Relaxed structures from a DFT study of the reaction Si-O + H2O → Si-OH + H-O of one molecule with one Si-O bond in borophosphosilicate glass with three B and two P to 14 Si (modelled as Si28B6P4O75)

They can include metastable forms, forms that only their symmetry keeps from distorting, and reference structures, such as a clean host or a free molecule. Many lattices were held, and may come from another functional. Learned potentials proposed many of the starting structures, and made any amorphous part.

A cell of the film with the gas or its products, at a minimum along the reaction's path (6 B, 2 H, 76 O, 4 P and 28 Si atoms), relaxed in r2SCAN+rVV10:
116
Lattice="11.6022 -0.2262 0.2442 -0.2275 11.764 -0.137 0.246 -0.1383 11.7051" pbc="T T T"
O 1.175 9.925 -0.032
O 8.263 1.515 0.188
Si 5.958 8.42 0.229
O 5.046 9.751 0.395
O 2.713 3.512 0.728
O 9.772 3.514 0.731
O 5.272 7.12 0.911
Si 9.082 0.407 1.022
Si 10.308 5.01 0.988
O 7.924 10.86 0.96
O 2.509 8.098 1.123
O 7.344 8.591 1.063
P 1.895 9.431 1.245
O 5.063 0.604 1.304
O 0.238 5.223 1.263
Si 4.51 10.809 1.48
O 2.872 10.593 1.588
B 7.889 9.691 1.663
P 3.127 4.162 1.956
O 4.593 4.721 1.962
O 7.071 5.529 2.059
O 9.436 5.792 2.086
Si 5.535 6.049 2.083
B 1.015 5.875 2.17
O 0.775 9.489 2.324
O 2.306 5.439 2.408
O 9.407 0.939 2.544
B 8.201 6.142 2.53
O 0.533 6.915 2.898
O 8.388 9.64 2.923
O 5.201 10.43 2.89
O 3.042 3.225 3.214
O 5.177 6.78 3.458
O 8.113 7.096 3.494
Si 0.31 8.39 3.473
O 7.43 1.234 4.004
Si 8.774 8.49 3.995
P 8.977 0.975 4.051
O 10.375 8.397 4.051
O 5.111 2.245 4.454
Si 4.805 10.307 4.457
O 3.204 10.403 4.538
O 9.511 2.363 4.582
Si 3.622 2.81 4.681
O 1.212 8.688 4.76
O 9.413 -0.14 4.882
Si 5.126 7.256 4.98
Si 6.229 1.297 5.121
O 1.354 5.295 5.095
O 5.238 8.876 5.059
O 0.236 1.887 5.238
O 5.491 11.544 5.244
O 2.779 1.612 5.351
O 3.699 6.743 5.546
O 8.142 8.699 5.469
Si 1.979 9.91 5.471
O 3.611 4.12 5.638
B 0.096 5.384 5.624
O 1.037 11.212 5.615
Si 10.545 2.537 5.846
O 6.4 6.692 5.815
O 10.832 4.124 5.879
Si 2.762 5.483 5.907
Si 1.393 1.039 5.971
O 11.303 6.376 6.382
O 6.69 1.997 6.506
Si 7.587 7.575 6.5
O 2.575 9.315 6.844
O 8.872 6.599 6.876
O 9.959 2.123 7.282
O 2.248 5.686 7.415
P 10.297 7.018 7.399
O 1.289 1.286 7.552
O 10.536 8.442 7.576
O 6.988 8.179 7.857
Si 6.559 1.745 8.106
O 5.408 0.636 8.316
Si 3.125 9.483 8.338
O 7.944 1.126 8.627
O 4.601 8.914 8.566
Si 9.488 1.55 8.712
O 1.294 3.593 8.724
O 10.461 6.167 8.715
O 3.03 11.044 8.71
O 5.213 6.359 8.794
Si 1.674 2.044 8.92
Si 2.08 4.994 8.86
Si 5.797 7.856 8.908
O 6.218 3.05 9.006
O 10.269 0.24 9.217
O 3.256 1.879 9.172
Si 4.139 0.54 9.296
O 2.107 8.713 9.363
O 3.518 4.771 9.471
O 0.178 10.579 9.62
B 4.59 5.597 9.839
O 1.149 5.978 9.751
O 9.709 2.675 9.87
O 0.844 1.389 10.139
Si 11.262 6.343 10.133
H 3.074 7.286 10.201
Si 0.854 9.282 10.223
Si 11.333 -0.011 10.402
O 6.455 8.111 10.365
Si 6.188 3.527 10.581
O 11.391 7.872 10.637
O 5.466 4.944 10.731
O 3.818 6.881 10.69
O 4.577 0.304 10.827
O 7.704 3.764 11.114
Si 8.983 2.825 11.318
O 10.415 5.591 11.255
O 5.603 2.342 11.532
H 3.609 6.993 11.649
B 5.164 1.09 11.783
O 10.686 -0.062 11.899

A cell of the film with the gas or its products, at a minimum along the reaction's path (6 B, 2 H, 76 O, 4 P and 28 Si atoms), relaxed in r2SCAN+rVV10:
116
Lattice="11.6022 -0.2262 0.2442 -0.2275 11.764 -0.137 0.246 -0.1383 11.7051" pbc="T T T"
H 2.049 5.723 0.248
Si 5.835 8.509 0.195
O 1.023 9.842 0.158
O 4.933 9.825 0.435
O 2.58 3.807 0.609
O 1.605 6.454 0.741
O 5.132 7.119 0.677
O 9.696 3.537 0.755
O 8.038 10.796 0.818
Si 9.144 0.386 0.949
H 2.23 7.278 0.935
Si 10.343 5.002 0.987
O 7.191 8.615 1.079
O 5.136 0.647 1.317
O 2.745 8.46 1.427
P 1.872 9.657 1.427
Si 4.426 10.9 1.513
O 9.256 6.05 1.558
B 7.876 9.683 1.59
O 2.761 10.927 1.558
O -0.048 5.094 1.771
O 4.495 4.79 1.917
O 6.949 5.611 1.875
Si 5.418 6.126 1.944
P 3.052 4.152 1.951
B 1.047 5.922 2.121
B 8.107 6.243 2.251
O 9.45 0.861 2.489
O 0.817 9.684 2.55
O 2.169 5.165 2.727
O 8.375 9.637 2.848
O 3.211 2.925 2.919
O 0.746 7.047 2.946
O 5.014 10.468 2.942
O 5.117 6.924 3.305
O 8.092 7.058 3.344
Si 0.306 8.441 3.551
Si 8.739 8.442 3.886
P 9.087 0.841 4.014
O 7.521 0.962 4.017
O 10.328 8.322 3.954
O 5.237 2.116 4.348
O 9.525 2.262 4.545
Si 3.735 2.685 4.453
Si 4.662 10.291 4.512
O 3.069 10.389 4.677
O 9.422 11.517 4.664
Si 5.044 7.253 4.874
O 0.971 8.829 4.957
Si 6.297 1.156 5.085
O 5.128 8.857 5.063
O 2.853 1.585 5.234
O 0.303 1.95 5.23
O 3.724 4.094 5.23
O 8.073 8.65 5.345
O 5.432 11.475 5.296
O 1.351 5.221 5.482
O 3.644 6.688 5.455
O 6.312 6.675 5.717
Si 1.849 9.969 5.663
Si 10.56 2.544 5.787
O 10.745 4.147 5.794
B 0.041 5.354 5.798
Si 2.907 5.322 5.892
Si 1.489 1.206 6.031
O 1.085 11.366 5.967
Si 7.507 7.554 6.392
O 6.785 1.858 6.459
O 11.227 6.311 6.614
O 8.75 6.54 6.796
O 2.42 9.251 6.991
O 9.998 2.147 7.243
O 1.485 1.825 7.522
O 2.975 5.178 7.495
P 10.103 7.007 7.454
O 10.308 8.443 7.553
O 6.961 8.217 7.754
Si 6.691 1.591 8.054
O 5.548 0.492 8.339
Si 3.08 9.489 8.428
O 4.577 8.928 8.498
O 8.085 1.013 8.597
Si 9.608 1.528 8.673
O 3.049 11.085 8.68
O 6.335 2.929 8.901
Si 2.246 5.222 8.928
O 10.085 6.264 8.852
O 5.381 6.435 8.94
Si 5.83 7.987 8.873
Si 1.906 2.208 9.036
O 1.009 6.238 8.96
O 10.501 0.271 9.114
O 3.489 1.911 9.187
Si 4.254 0.494 9.293
O 1.65 3.772 9.288
O 2.211 8.777 9.592
O 0.254 10.547 9.688
B 4.718 5.635 9.826
O 9.786 2.628 9.865
O 3.356 5.734 9.985
Si 11.258 6.355 10.003
O 1.062 1.347 10.107
O 6.418 8.351 10.329
Si 0.869 9.242 10.347
Si 11.487 0.013 10.364
Si 6.269 3.401 10.461
O 5.373 4.71 10.558
O 11.389 7.834 10.642
O 4.657 0.227 10.833
O 7.747 3.749 11.001
O 10.964 5.337 11.184
Si 9.016 2.805 11.291
O 5.685 2.279 11.46
O 10.769 0.036 11.827
B 5.251 1.04 11.763
O 8.526 1.356 11.856

A cell of the film after the reaction (6 B, 2 H, 76 O, 4 P and 28 Si atoms), relaxed in r2SCAN+rVV10:
116
Lattice="11.6022 -0.2262 0.2442 -0.2275 11.764 -0.137 0.246 -0.1383 11.7051" pbc="T T T"
O 4.765 10.612 -0.005
Si 5.992 7.753 0.072
O 4.398 8.051 0.06
O 8.258 1.543 0.23
O 1.381 9.098 0.15
O 10.548 0.334 0.283
O 9.981 3.511 0.471
O 6.165 6.267 0.705
O 2.729 3.331 0.786
O 8.065 10.769 0.772
H 3.845 8.053 0.905
Si 9.099 0.397 1.002
Si 10.409 4.979 0.974
O 6.917 8.706 0.981
O 0.353 5.232 1.216
O 4.603 1.135 1.314
Si 4.162 11.297 1.312
O 2.522 10.917 1.444
P 1.941 9.479 1.541
B 7.76 9.64 1.485
P 3.161 3.996 2.006
O 4.673 4.401 1.988
O 2.921 8.479 2.024
Si 5.818 5.553 2.113
O 9.533 5.431 2.243
B 1.124 5.835 2.164
O 2.404 5.335 2.401
O 0.688 9.534 2.459
O 9.307 0.847 2.56
O 7.224 4.885 2.586
B 8.301 5.735 2.723
O 8.338 9.467 2.715
O 4.877 10.751 2.661
O 0.679 6.899 2.889
O 5.232 6.624 3.153
O 3.005 3.119 3.292
O 8.102 6.925 3.342
Si 0.28 8.324 3.53
Si 8.713 8.355 3.821
O 7.306 1.051 3.983
O 10.306 8.206 3.969
P 8.855 0.816 4.051
Si 4.569 10.291 4.182
O 2.977 10.337 4.403
O 5.09 2.209 4.627
O 9.366 2.195 4.627
Si 5.009 7.195 4.638
O 5.082 8.809 4.554
O 9.065 11.434 4.699
Si 3.583 2.744 4.775
O 1.054 8.628 4.906
Si 6.144 1.099 5.14
O 0.157 1.712 5.094
O 1.219 5.193 5.208
O 3.573 6.66 5.181
O 5.28 11.385 5.151
O 8.03 8.609 5.265
O 2.725 1.535 5.4
Si 1.922 9.846 5.525
O 6.216 6.708 5.626
O 3.52 4.078 5.693
Si 10.47 2.324 5.829
O 1.012 11.149 5.821
O 10.738 3.914 5.944
Si 2.698 5.48 5.851
Si 1.309 0.992 5.971
B 11.562 4.981 5.992
Si 7.431 7.544 6.323
O 6.741 1.573 6.558
O 11.133 6.155 6.574
O 8.666 6.524 6.789
O 2.736 9.315 6.82
O 9.948 1.791 7.248
O 2.406 5.853 7.39
P 10.06 6.951 7.399
O 10.329 8.379 7.412
O 1.063 1.484 7.481
O 6.846 8.228 7.651
Si 6.731 1.389 8.164
Si 3.155 9.581 8.36
O 5.473 0.513 8.635
O 8.079 0.639 8.63
O 1.34 3.796 8.647
O 4.922 6.587 8.619
Si 9.585 1.212 8.707
O 3.276 2.021 8.696
O 4.667 9.146 8.717
O 2.955 11.155 8.662
Si 1.669 2.23 8.768
Si 2.025 5.246 8.836
O 10.09 6.275 8.831
Si 5.77 7.959 8.822
O 6.631 2.829 8.893
O 10.535 0.051 9.312
Si 4.009 0.688 9.267
O 2.117 8.782 9.312
B 4.66 5.536 9.456
O 0.929 6.141 9.591
O 3.383 5.12 9.693
O 9.675 2.445 9.77
O 0.981 1.581 10.084
O 5.692 4.919 10.075
Si 11.072 6.519 10.129
O 6.608 7.84 10.212
O 0.608 10.752 10.233
Si 6.388 3.506 10.351
Si 0.989 9.22 10.368
O 11.272 8.084 10.462
Si 11.572 0.105 10.564
O 3.967 0.854 10.864
O 7.823 3.786 11.057
Si 9.059 2.766 11.235
O 5.551 2.565 11.346
O 10.41 5.839 11.426
H 4.783 9.528 11.547
B 4.741 1.55 11.751

A cell of the film after the gas was taken out (6 B, 75 O, 4 P and 28 Si atoms), relaxed in r2SCAN+rVV10:
113
Lattice="11.6022 -0.2262 0.2442 -0.2275 11.764 -0.137 0.246 -0.1383 11.7051" pbc="T T T"
O 1.101 9.857 -0.015
O 8.419 1.53 0.16
Si 5.825 8.49 0.17
O 4.812 9.7 0.475
O 5.226 7.05 0.625
O 9.775 3.647 0.726
O 2.561 3.489 0.775
O 8.147 10.814 0.762
Si 9.258 0.402 0.948
Si 10.251 5.173 0.968
O 7.19 8.679 1.024
O 2.333 7.979 1.216
O 4.809 0.511 1.343
O 0.168 5.492 1.265
P 1.715 9.304 1.291
B 7.888 9.731 1.547
Si 4.268 10.728 1.574
O 2.654 10.476 1.74
O 4.457 4.796 1.865
Si 5.406 6.112 1.939
P 3.031 4.149 1.977
O 6.941 5.57 1.97
O 9.307 5.919 2.032
B 0.952 5.943 2.288
O 0.494 9.378 2.261
O 9.486 0.858 2.509
B 8.048 6.218 2.45
O 2.163 5.33 2.56
O 8.327 9.703 2.835
O 5.021 10.41 2.956
O 3.155 3.181 3.207
O 0.528 6.882 3.188
O 5.061 6.939 3.276
O 7.895 7.18 3.395
Si 0.132 8.405 3.538
Si 8.608 8.539 3.924
P 9.08 0.851 4.024
O 7.515 1.017 4.01
O 10.178 8.292 4.063
O 5.24 2.179 4.452
Si 4.662 10.302 4.527
O 9.538 2.265 4.552
Si 3.754 2.77 4.662
O 3.079 10.488 4.691
O 9.373 11.518 4.692
O 0.935 8.976 4.785
Si 5.02 7.256 4.854
Si 6.313 1.174 5.117
O 5.07 8.854 5.088
O 2.869 1.607 5.339
O 0.31 1.963 5.254
O 5.467 11.477 5.286
O 1.402 5.127 5.445
O 3.631 6.667 5.423
O 7.931 8.771 5.375
O 3.781 4.071 5.623
Si 1.829 10.014 5.606
O 10.76 4.189 5.681
B 0.093 5.35 5.722
O 6.297 6.677 5.689
Si 10.577 2.585 5.778
Si 2.897 5.371 6.026
O 1.082 11.391 6.02
Si 1.483 1.232 6.091
Si 7.492 7.561 6.363
O 6.823 1.812 6.513
O 11.329 6.323 6.543
O 8.832 6.611 6.598
O 2.379 9.144 6.846
O 10.031 2.28 7.259
P 10.167 7.066 7.301
O 10.404 8.498 7.377
O 1.439 1.873 7.573
O 2.776 5.542 7.611
O 7.005 8.072 7.804
Si 6.775 1.507 8.105
O 4.506 8.572 8.346
Si 3.082 9.302 8.275
O 5.722 0.328 8.414
O 3.204 10.892 8.515
O 8.209 1 8.602
Si 9.674 1.653 8.697
O 10.08 6.35 8.703
Si 5.835 7.831 8.883
O 3.601 1.74 9.01
Si 2.05 2.192 9.04
O 6.378 2.814 8.978
Si 2.247 5.312 9.119
O 5.572 6.25 9.124
Si 4.332 0.318 9.22
O 10.635 0.469 9.172
O 1.954 3.752 9.338
O 0.863 6.067 9.368
O 2.118 8.676 9.408
O 0.338 10.643 9.573
O 9.74 2.799 9.856
B 4.735 5.547 9.951
Si 11.055 6.468 10.014
O 3.409 5.882 10.073
O 1.235 1.382 10.176
Si 0.86 9.282 10.201
O 6.343 8.417 10.295
Si 11.619 0.096 10.387
Si 6.214 3.248 10.541
O 11.271 7.984 10.514
O 5.182 4.461 10.62
O 4.54 0.076 10.803
O 7.652 3.697 11.139
O 10.332 5.71 11.217
Si 9.028 2.878 11.32
O 5.672 2.06 11.49
B 5.083 0.878 11.771
O 10.902 0.06 11.854
